Relaxed structures from a DFT study of the reaction GeH3Cl(g) → GeH3* + Cl* (dissociative adsorption; the two halves go to facing atoms of two dimer rows) at whichever two nearby dimer atoms give the lowest path (bare Si and bare Si) on clean Si(001)-2×1

They can include metastable forms and reference structures, such as a clean host or a free molecule. Learned potentials proposed many of the starting structures, and made any amorphous part.

A slab (ClGeH35Si112), relaxed in r2SCAN+rVV10 with the first 64 atoms held:
149
Lattice="15.3748 0 0 0 15.3748 0 0 0 25" pbc="T T F"
H 1.922 0.789 6
H 5.766 0.789 6
H 9.609 0.789 6
H 13.453 0.789 6
H 1.922 3.055 6
H 5.766 3.055 6
H 9.609 3.055 6
H 13.453 3.055 6
H 1.922 4.633 6
H 5.766 4.633 6
H 9.609 4.633 6
H 13.453 4.633 6
H 1.922 6.899 6
H 5.766 6.899 6
H 9.609 6.899 6
H 13.453 6.899 6
H 1.922 8.476 6
H 5.766 8.476 6
H 9.609 8.476 6
H 13.453 8.476 6
H 1.922 10.742 6
H 5.766 10.742 6
H 9.609 10.742 6
H 13.453 10.742 6
H 1.922 12.32 6
H 5.766 12.32 6
H 9.609 12.32 6
H 13.453 12.32 6
H 1.922 14.586 6
H 5.766 14.586 6
H 9.609 14.586 6
H 13.453 14.586 6
Si 1.922 1.922 6.968
Si 5.766 1.922 6.968
Si 9.609 1.922 6.968
Si 13.453 1.922 6.968
Si 1.922 5.766 6.968
Si 5.766 5.766 6.968
Si 9.609 5.766 6.968
Si 13.453 5.766 6.968
Si 1.922 9.609 6.968
Si 5.766 9.609 6.968
Si 9.609 9.609 6.968
Si 13.453 9.609 6.968
Si 1.922 13.453 6.968
Si 5.766 13.453 6.968
Si 9.609 13.453 6.968
Si 13.453 13.453 6.968
Si 0 1.922 8.327
Si 3.844 1.922 8.327
Si 7.687 1.922 8.327
Si 11.531 1.922 8.327
Si 0 5.766 8.327
Si 3.844 5.766 8.327
Si 7.687 5.766 8.327
Si 11.531 5.766 8.327
Si 0 9.609 8.327
Si 3.844 9.609 8.327
Si 7.687 9.609 8.327
Si 11.531 9.609 8.327
Si 0 13.453 8.327
Si 3.844 13.453 8.327
Si 7.687 13.453 8.327
Si 11.531 13.453 8.327
Si 3.862 0 9.689
Si 7.625 0 9.681
Si 11.547 0 9.686
Si 15.313 0 9.683
Si 3.905 3.843 9.68
Si 7.674 3.842 9.684
Si 11.584 3.844 9.691
Si 15.347 3.842 9.686
Si 3.862 7.687 9.685
Si 7.638 7.688 9.678
Si 11.559 7.687 9.679
Si 15.309 7.688 9.678
Si 3.905 11.532 9.679
Si 7.675 11.533 9.684
Si 11.585 11.531 9.69
Si 15.348 11.531 9.686
Si 1.892 -0.001 10.946
Si 9.577 0 10.941
Si 1.947 3.837 10.931
Si 1.889 7.685 10.935
Si 9.595 7.686 10.933
Si 1.949 11.534 10.932
Si 9.629 3.845 10.961
Si 9.631 11.53 10.96
Si 5.743 0.001 11.146
Si 13.427 0 11.141
Si 5.796 3.838 11.133
Si 5.75 7.687 11.129
Si 13.433 7.687 11.143
Si 5.795 11.539 11.132
Si 13.473 3.849 11.152
Si 13.473 11.525 11.152
Si 1.927 1.924 12.271
Si 9.607 1.914 12.276
Si 1.914 5.758 12.253
Si 9.666 5.778 12.271
Si 1.914 9.612 12.256
Si 9.673 9.595 12.265
Si 1.928 13.448 12.27
Si 9.609 13.461 12.277
Si 5.761 5.766 12.531
Si 5.761 9.611 12.528
Si 5.776 1.926 12.556
Si 13.455 1.918 12.552
Si 13.431 5.77 12.56
Si 13.431 9.603 12.561
Si 5.776 13.451 12.555
Si 13.456 13.457 12.551
Si 0.11 1.814 13.808
Si 7.799 1.804 13.821
Si 3.746 2.038 13.804
Si 11.429 2.015 13.807
Si 3.732 5.652 13.777
Si 7.803 5.785 13.769
Si 11.412 5.804 13.827
Si 0.099 5.867 13.791
Si 0.098 9.502 13.794
Si 7.808 9.596 13.755
Si 11.413 9.568 13.829
Si 3.734 9.727 13.781
Si 3.746 13.345 13.802
Si 11.431 13.363 13.808
Si 0.11 13.558 13.805
Si 7.799 13.576 13.821
Si 2.871 0.004 14.537
Si 0.991 3.846 14.539
Si 8.751 3.802 14.54
Si 2.843 7.689 14.487
Si 0.987 11.526 14.538
Si 8.749 11.578 14.536
Si 10.525 0.002 14.552
Si 8.772 7.692 14.761
Si 10.957 3.885 15.185
Si 0.64 7.684 15.241
Si 10.954 11.49 15.181
Si 8.299 0.002 15.292
Si 3.224 3.855 15.263
Si 11.071 7.685 15.253
Si 3.218 11.529 15.262
Si 0.65 15.373 15.257
H 5.13 7.093 16.219
H 5.75 9.575 16.209
Ge 5.75 8.262 16.962
Cl 7.917 7.726 17.055
H 5.365 8.36 18.424

A slab (ClGeH35Si112), relaxed in r2SCAN+rVV10 with the first 64 atoms held:
149
Lattice="15.3748 0 0 0 15.3748 0 0 0 25" pbc="T T F"
H 1.922 0.789 6
H 5.766 0.789 6
H 9.609 0.789 6
H 13.453 0.789 6
H 1.922 3.055 6
H 5.766 3.055 6
H 9.609 3.055 6
H 13.453 3.055 6
H 1.922 4.633 6
H 5.766 4.633 6
H 9.609 4.633 6
H 13.453 4.633 6
H 1.922 6.899 6
H 5.766 6.899 6
H 9.609 6.899 6
H 13.453 6.899 6
H 1.922 8.476 6
H 5.766 8.476 6
H 9.609 8.476 6
H 13.453 8.476 6
H 1.922 10.742 6
H 5.766 10.742 6
H 9.609 10.742 6
H 13.453 10.742 6
H 1.922 12.32 6
H 5.766 12.32 6
H 9.609 12.32 6
H 13.453 12.32 6
H 1.922 14.586 6
H 5.766 14.586 6
H 9.609 14.586 6
H 13.453 14.586 6
Si 1.922 1.922 6.968
Si 5.766 1.922 6.968
Si 9.609 1.922 6.968
Si 13.453 1.922 6.968
Si 1.922 5.766 6.968
Si 5.766 5.766 6.968
Si 9.609 5.766 6.968
Si 13.453 5.766 6.968
Si 1.922 9.609 6.968
Si 5.766 9.609 6.968
Si 9.609 9.609 6.968
Si 13.453 9.609 6.968
Si 1.922 13.453 6.968
Si 5.766 13.453 6.968
Si 9.609 13.453 6.968
Si 13.453 13.453 6.968
Si 0 1.922 8.327
Si 3.844 1.922 8.327
Si 7.687 1.922 8.327
Si 11.531 1.922 8.327
Si 0 5.766 8.327
Si 3.844 5.766 8.327
Si 7.687 5.766 8.327
Si 11.531 5.766 8.327
Si 0 9.609 8.327
Si 3.844 9.609 8.327
Si 7.687 9.609 8.327
Si 11.531 9.609 8.327
Si 0 13.453 8.327
Si 3.844 13.453 8.327
Si 7.687 13.453 8.327
Si 11.531 13.453 8.327
Si 3.862 0 9.686
Si 7.627 -0.001 9.685
Si 11.545 0 9.685
Si 15.309 0 9.682
Si 3.909 3.844 9.682
Si 7.67 3.844 9.685
Si 11.593 3.844 9.681
Si 15.358 3.844 9.684
Si 3.862 7.688 9.687
Si 7.627 7.688 9.685
Si 11.546 7.686 9.684
Si 15.308 7.688 9.682
Si 3.91 11.531 9.681
Si 7.673 11.531 9.685
Si 11.595 11.531 9.68
Si 15.357 11.531 9.683
Si 1.89 0.001 10.938
Si 1.954 3.845 10.939
Si 9.638 3.844 10.94
Si 1.889 7.688 10.94
Si 9.582 7.689 10.946
Si 1.954 11.53 10.935
Si 9.643 11.53 10.94
Si 9.581 15.367 10.948
Si 5.739 0 11.144
Si 5.795 3.846 11.144
Si 13.481 3.846 11.138
Si 5.74 7.688 11.145
Si 13.421 7.69 11.141
Si 5.795 11.531 11.142
Si 13.48 11.53 11.138
Si 13.422 15.372 11.14
Si 1.921 1.923 12.266
Si 9.612 1.921 12.263
Si 1.92 5.766 12.268
Si 9.609 5.763 12.27
Si 1.92 9.612 12.266
Si 9.612 9.61 12.266
Si 9.611 13.447 12.273
Si 1.915 13.451 12.261
Si 13.45 1.923 12.543
Si 13.447 5.767 12.546
Si 13.439 9.612 12.55
Si 13.44 13.449 12.547
Si 5.767 1.924 12.552
Si 5.768 5.766 12.555
Si 5.775 9.611 12.553
Si 5.771 13.452 12.552
Si 0.101 1.815 13.796
Si 7.799 1.825 13.799
Si 3.736 2.03 13.804
Si 11.427 2.031 13.798
Si 3.736 5.657 13.805
Si 11.423 5.664 13.803
Si 0.099 5.873 13.799
Si 7.796 5.881 13.811
Si 0.096 9.502 13.797
Si 7.818 9.528 13.781
Si 3.74 9.711 13.796
Si 11.416 9.738 13.812
Si 3.733 13.343 13.792
Si 11.421 13.322 13.814
Si 7.811 13.544 13.79
Si 0.097 13.555 13.795
Si 0.98 3.844 14.535
Si 8.689 3.853 14.538
Si 2.847 7.686 14.533
Si 10.544 7.702 14.527
Si 0.976 11.527 14.537
Si 2.846 15.373 14.527
Si 10.564 15.365 14.52
Si 8.582 11.536 14.744
Si 8.342 0 15.228
Si 8.324 7.71 15.242
Si 0.623 15.371 15.249
Si 3.203 3.843 15.262
Si 10.912 3.845 15.261
Si 0.621 7.688 15.256
Si 3.209 11.526 15.251
Si 10.918 11.531 15.32
H 5.679 13.597 16.148
Cl 7.519 11.365 16.943
Ge 6.181 13.079 17.478
H 7.099 14.016 18.235
H 5.139 12.378 18.326

A slab (ClGeH35Si112), relaxed in r2SCAN+rVV10 with the first 64 atoms held:
149
Lattice="15.3748 0 0 0 15.3748 0 0 0 25" pbc="T T F"
H 1.922 0.789 6
H 5.766 0.789 6
H 9.609 0.789 6
H 13.453 0.789 6
H 1.922 3.055 6
H 5.766 3.055 6
H 9.609 3.055 6
H 13.453 3.055 6
H 1.922 4.633 6
H 5.766 4.633 6
H 9.609 4.633 6
H 13.453 4.633 6
H 1.922 6.899 6
H 5.766 6.899 6
H 9.609 6.899 6
H 13.453 6.899 6
H 1.922 8.476 6
H 5.766 8.476 6
H 9.609 8.476 6
H 13.453 8.476 6
H 1.922 10.742 6
H 5.766 10.742 6
H 9.609 10.742 6
H 13.453 10.742 6
H 1.922 12.32 6
H 5.766 12.32 6
H 9.609 12.32 6
H 13.453 12.32 6
H 1.922 14.586 6
H 5.766 14.586 6
H 9.609 14.586 6
H 13.453 14.586 6
Si 1.922 1.922 6.968
Si 5.766 1.922 6.968
Si 9.609 1.922 6.968
Si 13.453 1.922 6.968
Si 1.922 5.766 6.968
Si 5.766 5.766 6.968
Si 9.609 5.766 6.968
Si 13.453 5.766 6.968
Si 1.922 9.609 6.968
Si 5.766 9.609 6.968
Si 9.609 9.609 6.968
Si 13.453 9.609 6.968
Si 1.922 13.453 6.968
Si 5.766 13.453 6.968
Si 9.609 13.453 6.968
Si 13.453 13.453 6.968
Si 0 1.922 8.327
Si 3.844 1.922 8.327
Si 7.687 1.922 8.327
Si 11.531 1.922 8.327
Si 0 5.766 8.327
Si 3.844 5.766 8.327
Si 7.687 5.766 8.327
Si 11.531 5.766 8.327
Si 0 9.609 8.327
Si 3.844 9.609 8.327
Si 7.687 9.609 8.327
Si 11.531 9.609 8.327
Si 0 13.453 8.327
Si 3.844 13.453 8.327
Si 7.687 13.453 8.327
Si 11.531 13.453 8.327
Si 3.862 0 9.687
Si 7.627 0 9.684
Si 11.546 0.001 9.684
Si 15.309 0 9.683
Si 3.909 3.843 9.682
Si 7.67 3.844 9.684
Si 11.593 3.843 9.681
Si 15.358 3.843 9.684
Si 3.862 7.687 9.686
Si 7.627 7.688 9.685
Si 11.545 7.687 9.685
Si 15.309 7.688 9.682
Si 3.91 11.531 9.681
Si 7.673 11.531 9.685
Si 11.595 11.531 9.68
Si 15.357 11.531 9.684
Si 1.889 -0.001 10.941
Si 1.954 3.843 10.939
Si 9.638 3.844 10.94
Si 1.89 7.686 10.938
Si 9.581 7.695 10.948
Si 1.954 11.533 10.934
Si 9.643 11.532 10.94
Si 9.582 15.373 10.946
Si 5.74 -0.001 11.144
Si 5.795 3.842 11.143
Si 13.48 3.842 11.138
Si 5.74 7.687 11.144
Si 13.421 7.69 11.14
Si 5.795 11.531 11.142
Si 13.48 11.533 11.139
Si 13.421 15.372 11.141
Si 1.921 1.922 12.268
Si 9.609 1.924 12.268
Si 1.921 5.765 12.266
Si 9.612 5.766 12.265
Si 1.915 9.611 12.26
Si 9.611 9.615 12.273
Si 1.92 13.45 12.267
Si 9.611 13.452 12.266
Si 13.447 1.921 12.548
Si 13.45 5.765 12.542
Si 13.44 9.613 12.547
Si 5.768 1.921 12.555
Si 5.767 5.764 12.552
Si 5.771 9.61 12.553
Si 5.775 13.451 12.552
Si 13.438 13.451 12.55
Si 0.1 1.813 13.799
Si 7.796 1.806 13.81
Si 3.737 2.032 13.805
Si 11.421 2.024 13.803
Si 3.736 5.66 13.804
Si 11.427 5.657 13.799
Si 0.101 5.871 13.796
Si 7.799 5.861 13.8
Si 0.097 9.507 13.794
Si 7.812 9.517 13.79
Si 3.733 9.721 13.792
Si 11.421 9.741 13.814
Si 11.415 13.325 13.813
Si 3.741 13.352 13.797
Si 7.817 13.533 13.781
Si 0.096 13.559 13.798
Si 2.849 0.003 14.534
Si 0.98 3.842 14.536
Si 8.688 3.834 14.538
Si 2.845 7.691 14.527
Si 10.565 7.698 14.521
Si 0.977 11.534 14.537
Si 10.541 15.361 14.526
Si 8.581 11.524 14.743
Si 0.621 7.691 15.248
Si 8.342 7.687 15.229
Si 8.321 15.351 15.241
Si 3.204 3.846 15.261
Si 10.912 3.843 15.26
Si 3.209 11.537 15.251
Si 10.917 11.532 15.32
Si 0.624 15.373 15.256
H 5.678 9.465 16.143
Cl 7.517 11.696 16.942
Ge 6.178 9.982 17.475
H 7.093 9.046 18.233
H 5.133 10.684 18.319

A slab (ClGeH37Si112), relaxed in r2SCAN+rVV10 with the first 64 atoms held:
151
Lattice="15.3748 0 0 0 15.3748 0 0 0 25" pbc="T T F"
H 1.922 0.789 6
H 5.766 0.789 6
H 9.609 0.789 6
H 13.453 0.789 6
H 1.922 3.055 6
H 5.766 3.055 6
H 9.609 3.055 6
H 13.453 3.055 6
H 1.922 4.633 6
H 5.766 4.633 6
H 9.609 4.633 6
H 13.453 4.633 6
H 1.922 6.899 6
H 5.766 6.899 6
H 9.609 6.899 6
H 13.453 6.899 6
H 1.922 8.476 6
H 5.766 8.476 6
H 9.609 8.476 6
H 13.453 8.476 6
H 1.922 10.742 6
H 5.766 10.742 6
H 9.609 10.742 6
H 13.453 10.742 6
H 1.922 12.32 6
H 5.766 12.32 6
H 9.609 12.32 6
H 13.453 12.32 6
H 1.922 14.586 6
H 5.766 14.586 6
H 9.609 14.586 6
H 13.453 14.586 6
Si 1.922 1.922 6.968
Si 5.766 1.922 6.968
Si 9.609 1.922 6.968
Si 13.453 1.922 6.968
Si 1.922 5.766 6.968
Si 5.766 5.766 6.968
Si 9.609 5.766 6.968
Si 13.453 5.766 6.968
Si 1.922 9.609 6.968
Si 5.766 9.609 6.968
Si 9.609 9.609 6.968
Si 13.453 9.609 6.968
Si 1.922 13.453 6.968
Si 5.766 13.453 6.968
Si 9.609 13.453 6.968
Si 13.453 13.453 6.968
Si 0 1.922 8.327
Si 3.844 1.922 8.327
Si 7.687 1.922 8.327
Si 11.531 1.922 8.327
Si 0 5.766 8.327
Si 3.844 5.766 8.327
Si 7.687 5.766 8.327
Si 11.531 5.766 8.327
Si 0 9.609 8.327
Si 3.844 9.609 8.327
Si 7.687 9.609 8.327
Si 11.531 9.609 8.327
Si 0 13.453 8.327
Si 3.844 13.453 8.327
Si 7.687 13.453 8.327
Si 11.531 13.453 8.327
Si 3.859 0 9.689
Si 7.623 0 9.683
Si 11.547 0 9.688
Si 15.311 0 9.682
Si 3.898 3.843 9.686
Si 7.669 3.842 9.686
Si 11.584 3.842 9.684
Si 15.358 3.842 9.686
Si 3.871 7.687 9.678
Si 7.63 7.687 9.678
Si 11.557 7.687 9.678
Si 15.317 7.687 9.677
Si 3.899 11.531 9.686
Si 7.669 11.533 9.686
Si 11.584 11.532 9.684
Si 15.357 11.533 9.686
Si 1.888 0.001 10.944
Si 9.576 -0.001 10.944
Si 1.902 7.687 10.924
Si 9.588 7.687 10.927
Si 1.945 3.848 10.956
Si 9.631 3.847 10.954
Si 1.945 11.527 10.955
Si 9.631 11.528 10.954
Si 5.739 0 11.146
Si 13.427 -0.001 11.145
Si 5.791 3.839 11.138
Si 13.476 3.836 11.133
Si 5.748 7.687 11.137
Si 13.435 7.687 11.135
Si 5.791 11.536 11.138
Si 13.475 11.538 11.134
Si 1.923 1.92 12.279
Si 9.611 1.919 12.275
Si 1.951 5.781 12.26
Si 9.64 5.777 12.258
Si 1.952 9.594 12.259
Si 9.639 9.597 12.258
Si 1.923 13.456 12.279
Si 9.611 13.455 12.277
Si 5.756 5.761 12.539
Si 13.435 5.756 12.532
Si 5.755 9.614 12.539
Si 13.434 9.619 12.532
Si 5.771 1.921 12.557
Si 13.459 1.92 12.555
Si 5.77 13.453 12.557
Si 13.459 13.454 12.555
Si 0.109 1.803 13.82
Si 7.799 1.806 13.817
Si 3.743 2.025 13.812
Si 11.431 2.019 13.809
Si 3.728 5.699 13.792
Si 11.413 5.711 13.79
Si 0.101 5.799 13.751
Si 7.8 5.813 13.759
Si 0.101 9.574 13.75
Si 7.799 9.561 13.76
Si 3.728 9.676 13.791
Si 11.412 9.665 13.79
Si 3.742 13.349 13.812
Si 11.431 13.354 13.811
Si 0.11 13.569 13.819
Si 7.798 13.568 13.819
Si 1.038 3.812 14.54
Si 8.723 3.817 14.539
Si 1.039 11.561 14.536
Si 8.721 11.557 14.54
Si 2.854 0 14.553
Si 10.542 -0.001 14.555
Si 3.177 7.688 14.939
Si 0.772 7.686 14.992
Si 8.477 7.687 15.031
Si 10.881 7.687 14.962
Si 3.249 3.862 15.243
Si 10.937 3.863 15.224
Si 3.249 11.513 15.244
Si 10.935 11.511 15.226
Si 0.629 -0.001 15.284
Si 8.313 0 15.279
H 0.244 7.686 16.386
H 11.393 7.688 16.364
Cl 3.888 7.691 16.896
Ge 7.696 7.681 17.287
H 6.848 6.444 17.552
H 6.878 8.935 17.569
H 8.907 7.66 18.214

A slab (ClGeH35Si112), relaxed in r2SCAN+rVV10 with the first 64 atoms held:
149
Lattice="15.3748 0 0 0 15.3748 0 0 0 25" pbc="T T F"
H 1.922 0.789 6
H 5.766 0.789 6
H 9.609 0.789 6
H 13.453 0.789 6
H 1.922 3.055 6
H 5.766 3.055 6
H 9.609 3.055 6
H 13.453 3.055 6
H 1.922 4.633 6
H 5.766 4.633 6
H 9.609 4.633 6
H 13.453 4.633 6
H 1.922 6.899 6
H 5.766 6.899 6
H 9.609 6.899 6
H 13.453 6.899 6
H 1.922 8.476 6
H 5.766 8.476 6
H 9.609 8.476 6
H 13.453 8.476 6
H 1.922 10.742 6
H 5.766 10.742 6
H 9.609 10.742 6
H 13.453 10.742 6
H 1.922 12.32 6
H 5.766 12.32 6
H 9.609 12.32 6
H 13.453 12.32 6
H 1.922 14.586 6
H 5.766 14.586 6
H 9.609 14.586 6
H 13.453 14.586 6
Si 1.922 1.922 6.968
Si 5.766 1.922 6.968
Si 9.609 1.922 6.968
Si 13.453 1.922 6.968
Si 1.922 5.766 6.968
Si 5.766 5.766 6.968
Si 9.609 5.766 6.968
Si 13.453 5.766 6.968
Si 1.922 9.609 6.968
Si 5.766 9.609 6.968
Si 9.609 9.609 6.968
Si 13.453 9.609 6.968
Si 1.922 13.453 6.968
Si 5.766 13.453 6.968
Si 9.609 13.453 6.968
Si 13.453 13.453 6.968
Si 0 1.922 8.327
Si 3.844 1.922 8.327
Si 7.687 1.922 8.327
Si 11.531 1.922 8.327
Si 0 5.766 8.327
Si 3.844 5.766 8.327
Si 7.687 5.766 8.327
Si 11.531 5.766 8.327
Si 0 9.609 8.327
Si 3.844 9.609 8.327
Si 7.687 9.609 8.327
Si 11.531 9.609 8.327
Si 0 13.453 8.327
Si 3.844 13.453 8.327
Si 7.687 13.453 8.327
Si 11.531 13.453 8.327
Si 3.862 0 9.687
Si 7.624 0 9.682
Si 11.546 0 9.688
Si 15.312 0 9.681
Si 3.899 3.843 9.685
Si 7.67 3.842 9.684
Si 11.581 3.842 9.685
Si 15.358 3.842 9.685
Si 3.87 7.687 9.682
Si 7.635 7.687 9.682
Si 11.555 7.687 9.679
Si 15.319 7.687 9.679
Si 3.899 11.531 9.685
Si 7.67 11.533 9.684
Si 11.581 11.532 9.685
Si 15.358 11.532 9.685
Si 1.891 0.001 10.94
Si 9.575 0 10.943
Si 1.9 7.688 10.934
Si 9.593 7.687 10.938
Si 1.946 3.847 10.954
Si 9.629 3.845 10.958
Si 1.946 11.529 10.954
Si 9.629 11.53 10.958
Si 5.74 0 11.145
Si 13.427 0 11.143
Si 5.791 3.836 11.133
Si 13.476 3.833 11.13
Si 5.75 7.687 11.137
Si 13.434 7.687 11.133
Si 5.791 11.538 11.133
Si 13.475 11.542 11.131
Si 1.926 1.918 12.273
Si 9.608 1.917 12.276
Si 1.957 5.779 12.268
Si 9.639 5.776 12.269
Si 1.958 9.596 12.268
Si 9.638 9.598 12.269
Si 1.926 13.458 12.273
Si 9.607 13.458 12.278
Si 5.759 5.756 12.534
Si 13.434 5.755 12.525
Si 5.759 9.619 12.534
Si 13.433 9.62 12.525
Si 5.772 1.921 12.555
Si 13.458 1.919 12.553
Si 5.773 13.454 12.554
Si 13.458 13.455 12.553
Si 0.112 1.803 13.813
Si 7.796 1.802 13.819
Si 3.745 2.025 13.807
Si 11.43 2.017 13.804
Si 3.74 5.694 13.793
Si 11.424 5.69 13.791
Si 0.09 5.792 13.755
Si 7.795 5.806 13.762
Si 0.089 9.58 13.756
Si 7.794 9.568 13.763
Si 3.74 9.682 13.793
Si 11.424 9.684 13.791
Si 3.745 13.351 13.806
Si 11.43 13.358 13.805
Si 0.112 13.57 13.812
Si 7.795 13.572 13.82
Si 2.859 0.001 14.549
Si 10.538 0 14.546
Si 1.04 3.811 14.536
Si 8.719 3.811 14.534
Si 1.041 11.561 14.535
Si 8.717 11.563 14.535
Si 0.804 7.686 14.93
Si 3.205 7.688 14.932
Si 10.857 7.687 14.87
Si 8.477 7.686 15.023
Si 3.254 3.859 15.241
Si 10.932 3.85 15.23
Si 3.254 11.517 15.241
Si 10.931 11.524 15.229
Si 0.633 -0.001 15.275
Si 8.316 0 15.286
Cl 3.926 7.69 16.884
Ge 7.736 7.68 17.291
H 6.896 6.44 17.573
H 6.918 8.931 17.588
H 8.964 7.664 18.196

A slab (ClGeH35Si112), relaxed in r2SCAN+rVV10 with the first 64 atoms held:
149
Lattice="15.3748 0 0 0 15.3748 0 0 0 25" pbc="T T F"
H 1.922 0.789 6
H 5.766 0.789 6
H 9.609 0.789 6
H 13.453 0.789 6
H 1.922 3.055 6
H 5.766 3.055 6
H 9.609 3.055 6
H 13.453 3.055 6
H 1.922 4.633 6
H 5.766 4.633 6
H 9.609 4.633 6
H 13.453 4.633 6
H 1.922 6.899 6
H 5.766 6.899 6
H 9.609 6.899 6
H 13.453 6.899 6
H 1.922 8.476 6
H 5.766 8.476 6
H 9.609 8.476 6
H 13.453 8.476 6
H 1.922 10.742 6
H 5.766 10.742 6
H 9.609 10.742 6
H 13.453 10.742 6
H 1.922 12.32 6
H 5.766 12.32 6
H 9.609 12.32 6
H 13.453 12.32 6
H 1.922 14.586 6
H 5.766 14.586 6
H 9.609 14.586 6
H 13.453 14.586 6
Si 1.922 1.922 6.968
Si 5.766 1.922 6.968
Si 9.609 1.922 6.968
Si 13.453 1.922 6.968
Si 1.922 5.766 6.968
Si 5.766 5.766 6.968
Si 9.609 5.766 6.968
Si 13.453 5.766 6.968
Si 1.922 9.609 6.968
Si 5.766 9.609 6.968
Si 9.609 9.609 6.968
Si 13.453 9.609 6.968
Si 1.922 13.453 6.968
Si 5.766 13.453 6.968
Si 9.609 13.453 6.968
Si 13.453 13.453 6.968
Si 0 1.922 8.327
Si 3.844 1.922 8.327
Si 7.687 1.922 8.327
Si 11.531 1.922 8.327
Si 0 5.766 8.327
Si 3.844 5.766 8.327
Si 7.687 5.766 8.327
Si 11.531 5.766 8.327
Si 0 9.609 8.327
Si 3.844 9.609 8.327
Si 7.687 9.609 8.327
Si 11.531 9.609 8.327
Si 0 13.453 8.327
Si 3.844 13.453 8.327
Si 7.687 13.453 8.327
Si 11.531 13.453 8.327
Si 3.88 0 9.693
Si 7.652 0 9.695
Si 11.575 0 9.675
Si 15.329 0 9.676
Si 3.89 3.843 9.674
Si 7.649 3.844 9.679
Si 11.566 3.843 9.694
Si 15.343 3.842 9.691
Si 3.878 7.687 9.692
Si 7.64 7.688 9.687
Si 11.57 7.687 9.671
Si 15.331 7.687 9.673
Si 3.89 11.531 9.674
Si 7.649 11.53 9.679
Si 11.566 11.532 9.694
Si 15.343 11.533 9.691
Si 1.904 0 10.94
Si 9.628 0.001 10.943
Si 1.941 3.844 10.942
Si 1.903 7.687 10.94
Si 9.615 7.687 10.925
Si 1.941 11.531 10.942
Si 9.598 3.848 10.954
Si 9.598 11.527 10.954
Si 13.45 0 11.131
Si 5.767 3.844 11.127
Si 13.457 3.836 11.15
Si 13.449 7.687 11.119
Si 5.767 11.531 11.127
Si 13.457 11.538 11.15
Si 5.765 0 11.158
Si 5.758 7.688 11.159
Si 1.92 1.921 12.268
Si 9.608 1.92 12.277
Si 1.922 5.767 12.269
Si 9.578 5.78 12.257
Si 1.922 9.608 12.269
Si 9.579 9.595 12.258
Si 1.92 13.454 12.268
Si 9.608 13.456 12.275
Si 13.467 5.773 12.534
Si 13.468 9.601 12.534
Si 5.763 1.935 12.552
Si 13.45 1.909 12.556
Si 5.767 5.75 12.55
Si 5.767 9.625 12.551
Si 5.763 13.44 12.551
Si 13.449 13.465 12.556
Si 0.105 1.807 13.804
Si 11.422 1.8 13.817
Si 3.735 2.036 13.804
Si 7.789 2.031 13.809
Si 3.739 5.655 13.801
Si 7.801 5.697 13.789
Si 11.426 5.811 13.752
Si 0.108 5.877 13.804
Si 0.108 9.495 13.805
Si 11.426 9.562 13.753
Si 3.739 9.722 13.802
Si 7.801 9.676 13.79
Si 3.736 13.342 13.803
Si 7.789 13.345 13.808
Si 0.105 13.566 13.803
Si 11.421 13.574 13.816
Si 2.863 0.001 14.537
Si 8.665 0 14.547
Si 0.98 3.841 14.535
Si 10.503 3.815 14.535
Si 2.865 7.689 14.536
Si 0.98 11.532 14.535
Si 10.503 11.558 14.534
Si 8.342 7.687 14.936
Si 10.749 7.686 15.011
Si 8.294 3.863 15.237
Si 8.294 11.511 15.235
Si 0.639 -0.001 15.266
Si 10.889 -0.001 15.278
Si 3.202 3.847 15.261
Si 0.639 7.686 15.267
Si 3.202 11.531 15.261
Cl 7.614 7.686 16.888
Ge 11.58 7.683 17.233
H 13.106 7.67 17.199
H 11.081 6.442 17.964
H 11.101 8.934 17.961
